Relaxed structures from a DFT study of Ir(CH2CHCH2)(CH2CCH2) adsorbed on Si-terminated IrSi(011) (axes b < a < c)

They can include metastable forms and reference structures, such as a clean host or a free molecule. Learned potentials proposed many of the starting structures, and made any amorphous part.

A slab (C6H9Ir49Si48), relaxed in rev-vdW-DF2 with the first 48 atoms held:
112
Lattice="13.176 0 0 -5.5698 11.9409 0 0 0 25" pbc="T T F"
Si 6.923 2.416 6
Si -0.296 2.818 6
Si 2.237 5.401 6
Si 8.194 5.803 6
Si -2.449 8.386 6
Si 3.507 8.788 6
Si 6.04 11.371 6
Si -1.179 11.774 6
Ir 0.398 0.6 6.788
Ir 4.62 2.107 6.788
Ir 8.888 3.585 6.788
Ir -0.066 5.092 6.788
Ir 4.201 6.571 6.788
Ir 8.423 8.078 6.788
Ir -0.485 9.556 6.788
Ir 3.737 11.063 6.788
Ir 6.696 0.194 7.05
Ir 10.963 1.672 7.05
Ir 2.009 3.179 7.05
Ir 6.277 4.657 7.05
Ir -2.677 6.164 7.05
Ir 1.59 7.643 7.05
Ir 5.812 9.15 7.05
Ir -3.096 10.628 7.05
Si 2.703 0.961 7.837
Si 8.66 1.364 7.837
Si 11.193 3.947 7.837
Si 3.973 4.349 7.837
Si 6.506 6.932 7.837
Si -0.713 7.334 7.837
Si 1.82 9.917 7.837
Si 7.777 10.319 7.837
Si 12.434 0.724 8.916
Si 5.215 1.126 8.916
Si 7.747 3.709 8.916
Si 0.528 4.111 8.916
Si 3.061 6.694 8.916
Si 9.018 7.096 8.916
Si -1.625 9.68 8.916
Si 4.331 10.082 8.916
Ir 10.131 0.415 9.704
Ir 1.222 1.894 9.704
Ir 5.444 3.401 9.704
Ir 9.712 4.879 9.704
Ir 0.758 6.386 9.704
Ir 5.025 7.864 9.704
Ir -3.929 9.371 9.704
Ir 0.339 10.849 9.704
Ir 3.324 0.015 9.935
Ir 7.518 1.505 9.946
Ir -1.359 2.978 9.877
Ir 2.831 4.485 9.915
Ir 7.117 5.962 9.904
Ir -1.853 7.463 9.909
Ir 2.425 8.95 9.915
Ir 6.634 10.455 9.911
Si 9.543 2.651 10.651
Si -1.18 5.244 10.744
Si 4.802 5.651 10.713
Si 7.313 8.238 10.723
Si 0.131 8.613 10.732
Si -4.555 11.606 10.713
Si 3.473 2.284 10.757
Si 2.615 11.223 10.767
Si 6.047 2.38 11.796
Si 0.093 2.093 11.876
Si 8.614 4.996 11.898
Si 1.402 5.415 11.9
Si 3.875 8.073 11.888
Si -3.253 8.396 11.876
Si -0.769 11.022 11.883
Si 5.202 11.403 11.906
Ir 10.928 1.815 12.44
Ir 6.274 4.762 12.455
Ir -3.109 10.748 12.541
Ir 2.143 3.208 12.625
Ir -2.562 6.172 12.557
Ir 1.571 7.763 12.565
Ir 5.941 9.179 12.559
Ir 6.78 0.204 12.722
Ir 8.261 2.673 12.673
Ir 4.179 1.251 12.798
Ir -0.545 4.25 12.795
Ir 3.652 5.807 12.772
Ir 7.983 7.236 12.754
Ir -1.032 8.78 12.778
Ir 3.288 10.265 12.795
Ir 7.456 11.779 12.755
Si 1.822 0.989 13.423
Si -0.326 6.537 13.413
Si 5.652 6.941 13.362
Si 8.195 9.529 13.383
Si 4.359 3.626 13.466
Si 0.943 9.931 13.468
Si 9.159 0.581 13.607
Si 10.293 3.907 13.592
Ir 6.214 2.474 14.453
C 8.357 2.631 14.829
H 8.611 4.78 15.147
C 9.178 3.837 15.207
C 8.956 1.324 15.349
H 4.913 0.417 15.923
H 8.259 0.707 15.93
H 9.888 1.463 15.92
C 5.597 1.242 16.134
H 3.994 2.757 16.177
H 9.7 3.765 16.176
H 5.668 4.654 16.232
C 5.065 2.56 16.274
C 6.022 3.623 16.307
H 6.489 0.969 16.703
H 6.947 3.496 16.873

A slab (C6H9Ir49Si48), relaxed in rev-vdW-DF2 with the first 48 atoms held:
112
Lattice="13.176 0 0 -5.5698 11.9409 0 0 0 25" pbc="T T F"
Si 6.923 2.416 6
Si -0.296 2.818 6
Si 2.237 5.401 6
Si 8.194 5.803 6
Si -2.449 8.386 6
Si 3.507 8.788 6
Si 6.04 11.371 6
Si -1.179 11.774 6
Ir 0.398 0.6 6.788
Ir 4.62 2.107 6.788
Ir 8.888 3.585 6.788
Ir -0.066 5.092 6.788
Ir 4.201 6.571 6.788
Ir 8.423 8.078 6.788
Ir -0.485 9.556 6.788
Ir 3.737 11.063 6.788
Ir 6.696 0.194 7.05
Ir 10.963 1.672 7.05
Ir 2.009 3.179 7.05
Ir 6.277 4.657 7.05
Ir -2.677 6.164 7.05
Ir 1.59 7.643 7.05
Ir 5.812 9.15 7.05
Ir -3.096 10.628 7.05
Si 2.703 0.961 7.837
Si 8.66 1.364 7.837
Si 11.193 3.947 7.837
Si 3.973 4.349 7.837
Si 6.506 6.932 7.837
Si -0.713 7.334 7.837
Si 1.82 9.917 7.837
Si 7.777 10.319 7.837
Si 12.434 0.724 8.916
Si 5.215 1.126 8.916
Si 7.747 3.709 8.916
Si 0.528 4.111 8.916
Si 3.061 6.694 8.916
Si 9.018 7.096 8.916
Si -1.625 9.68 8.916
Si 4.331 10.082 8.916
Ir 10.131 0.415 9.704
Ir 1.222 1.894 9.704
Ir 5.444 3.401 9.704
Ir 9.712 4.879 9.704
Ir 0.758 6.386 9.704
Ir 5.025 7.864 9.704
Ir -3.929 9.371 9.704
Ir 0.339 10.849 9.704
Ir 3.318 0 9.913
Ir 7.514 1.496 9.91
Ir -1.379 2.961 9.908
Ir 2.836 4.488 9.932
Ir 7.117 5.96 9.908
Ir -1.852 7.466 9.906
Ir 2.422 8.948 9.915
Ir 6.65 10.481 9.93
Si 9.514 2.645 10.72
Si 4.82 5.639 10.726
Si 7.317 8.241 10.72
Si 0.124 8.621 10.743
Si -4.528 11.609 10.716
Si 3.496 2.28 10.761
Si -1.182 5.246 10.753
Si 2.61 11.239 10.755
Si 0.096 2.146 11.8
Si 6.104 2.456 11.889
Si 8.61 5.076 11.909
Si 1.409 5.473 11.894
Si 3.875 8.101 11.881
Si -3.249 8.445 11.879
Si -0.776 11.093 11.894
Si 5.15 11.493 11.9
Ir 6.274 4.798 12.542
Ir 5.93 9.216 12.534
Ir 6.837 0.267 12.625
Ir 2.096 3.255 12.637
Ir -2.547 6.24 12.572
Ir 1.581 7.811 12.591
Ir -3.111 10.789 12.572
Ir 11.018 1.88 12.652
Ir 8.352 2.816 12.711
Ir 7.393 11.769 12.703
Ir 4.158 1.327 12.811
Ir 3.666 5.844 12.773
Ir 7.981 7.287 12.774
Ir -1.02 8.846 12.794
Ir 3.292 10.294 12.781
Ir -0.524 4.347 12.859
Si 4.377 3.611 13.413
Si -0.314 6.614 13.436
Si 5.643 7.008 13.377
Si 8.181 9.578 13.391
Si 0.956 10.003 13.435
Si 1.851 0.974 13.464
Si 10.27 4.057 13.608
Si 9.098 0.641 13.657
Ir -0.018 2.1 14.448
C 11.019 1.967 14.811
H 5.239 11.763 15.203
C 10.225 0.756 15.251
C 10.42 3.28 15.339
H 1.195 4.311 15.773
H 9.464 3.123 15.864
C 0.54 3.481 16.044
H 11.089 3.858 15.988
H 9.74 0.853 16.236
H 2.202 2.032 16.163
C 1.125 2.193 16.254
H 0.602 0.08 16.379
C 0.211 1.1 16.381
H -0.342 3.758 16.627
H 12.458 1.238 16.938

A slab (C6H9Ir49Si48), relaxed in rev-vdW-DF2 with the first 48 atoms held:
112
Lattice="13.176 0 0 -5.5698 11.9409 0 0 0 25" pbc="T T F"
Si 6.923 2.416 6
Si -0.296 2.818 6
Si 2.237 5.401 6
Si 8.194 5.803 6
Si -2.449 8.386 6
Si 3.507 8.788 6
Si 6.04 11.371 6
Si -1.179 11.774 6
Ir 0.398 0.6 6.788
Ir 4.62 2.107 6.788
Ir 8.888 3.585 6.788
Ir -0.066 5.092 6.788
Ir 4.201 6.571 6.788
Ir 8.423 8.078 6.788
Ir -0.485 9.556 6.788
Ir 3.737 11.063 6.788
Ir 6.696 0.194 7.05
Ir 10.963 1.672 7.05
Ir 2.009 3.179 7.05
Ir 6.277 4.657 7.05
Ir -2.677 6.164 7.05
Ir 1.59 7.643 7.05
Ir 5.812 9.15 7.05
Ir -3.096 10.628 7.05
Si 2.703 0.961 7.837
Si 8.66 1.364 7.837
Si 11.193 3.947 7.837
Si 3.973 4.349 7.837
Si 6.506 6.932 7.837
Si -0.713 7.334 7.837
Si 1.82 9.917 7.837
Si 7.777 10.319 7.837
Si 12.434 0.724 8.916
Si 5.215 1.126 8.916
Si 7.747 3.709 8.916
Si 0.528 4.111 8.916
Si 3.061 6.694 8.916
Si 9.018 7.096 8.916
Si -1.625 9.68 8.916
Si 4.331 10.082 8.916
Ir 10.131 0.415 9.704
Ir 1.222 1.894 9.704
Ir 5.444 3.401 9.704
Ir 9.712 4.879 9.704
Ir 0.758 6.386 9.704
Ir 5.025 7.864 9.704
Ir -3.929 9.371 9.704
Ir 0.339 10.849 9.704
Ir 7.522 1.5 9.906
Ir -1.377 2.981 9.915
Ir 2.85 4.507 9.924
Ir 7.12 5.973 9.917
Ir -1.861 7.463 9.907
Ir 2.432 8.937 9.907
Ir 6.638 10.456 9.935
Ir -2.254 11.933 9.909
Si 3.52 2.267 10.726
Si 9.503 2.65 10.743
Si 4.84 5.646 10.744
Si 0.129 8.626 10.7
Si 2.615 11.228 10.743
Si -4.547 11.605 10.729
Si -1.197 5.266 10.763
Si 7.269 8.261 10.78
Si 3.944 8.107 11.792
Si 0.084 2.129 11.884
Si 6.13 2.487 11.883
Si 8.602 5.118 11.88
Si 1.364 5.478 11.875
Si -3.251 8.436 11.887
Si -0.754 11.056 11.915
Si 5.244 11.44 11.896
Ir 2.145 3.241 12.543
Ir 6.833 0.277 12.582
Ir 10.964 1.844 12.593
Ir 6.254 4.848 12.563
Ir -2.526 6.243 12.633
Ir 1.629 7.824 12.569
Ir -3.083 10.768 12.556
Ir 3.585 5.798 12.735
Ir -0.999 8.785 12.716
Ir 5.908 9.229 12.704
Ir 4.197 1.329 12.788
Ir 8.357 2.883 12.793
Ir -0.497 4.325 12.789
Ir 7.974 7.283 12.779
Ir 3.293 10.346 12.845
Ir 7.489 11.813 12.78
Si 9.071 0.653 13.445
Si 1.856 1.035 13.379
Si 4.393 3.622 13.417
Si 10.336 4.038 13.432
Si 8.194 9.568 13.424
Si 0.91 10.018 13.612
Si -0.258 6.61 13.659
Si 5.818 6.867 13.858
Ir 3.715 8.062 14.258
C 1.712 7.906 14.816
H 1.449 5.767 15.207
C 0.883 6.712 15.242
C 1.146 9.237 15.334
C 5.927 6.753 15.785
H 0.206 9.105 15.895
H 5.476 9.505 15.858
H 1.856 9.806 15.948
H 5.913 5.702 16.102
C 4.667 7.497 16.148
C 4.575 8.917 16.051
H 0.399 6.825 16.226
H 6.845 7.231 16.163
H 3.811 9.435 16.637
H 3.922 6.962 16.747
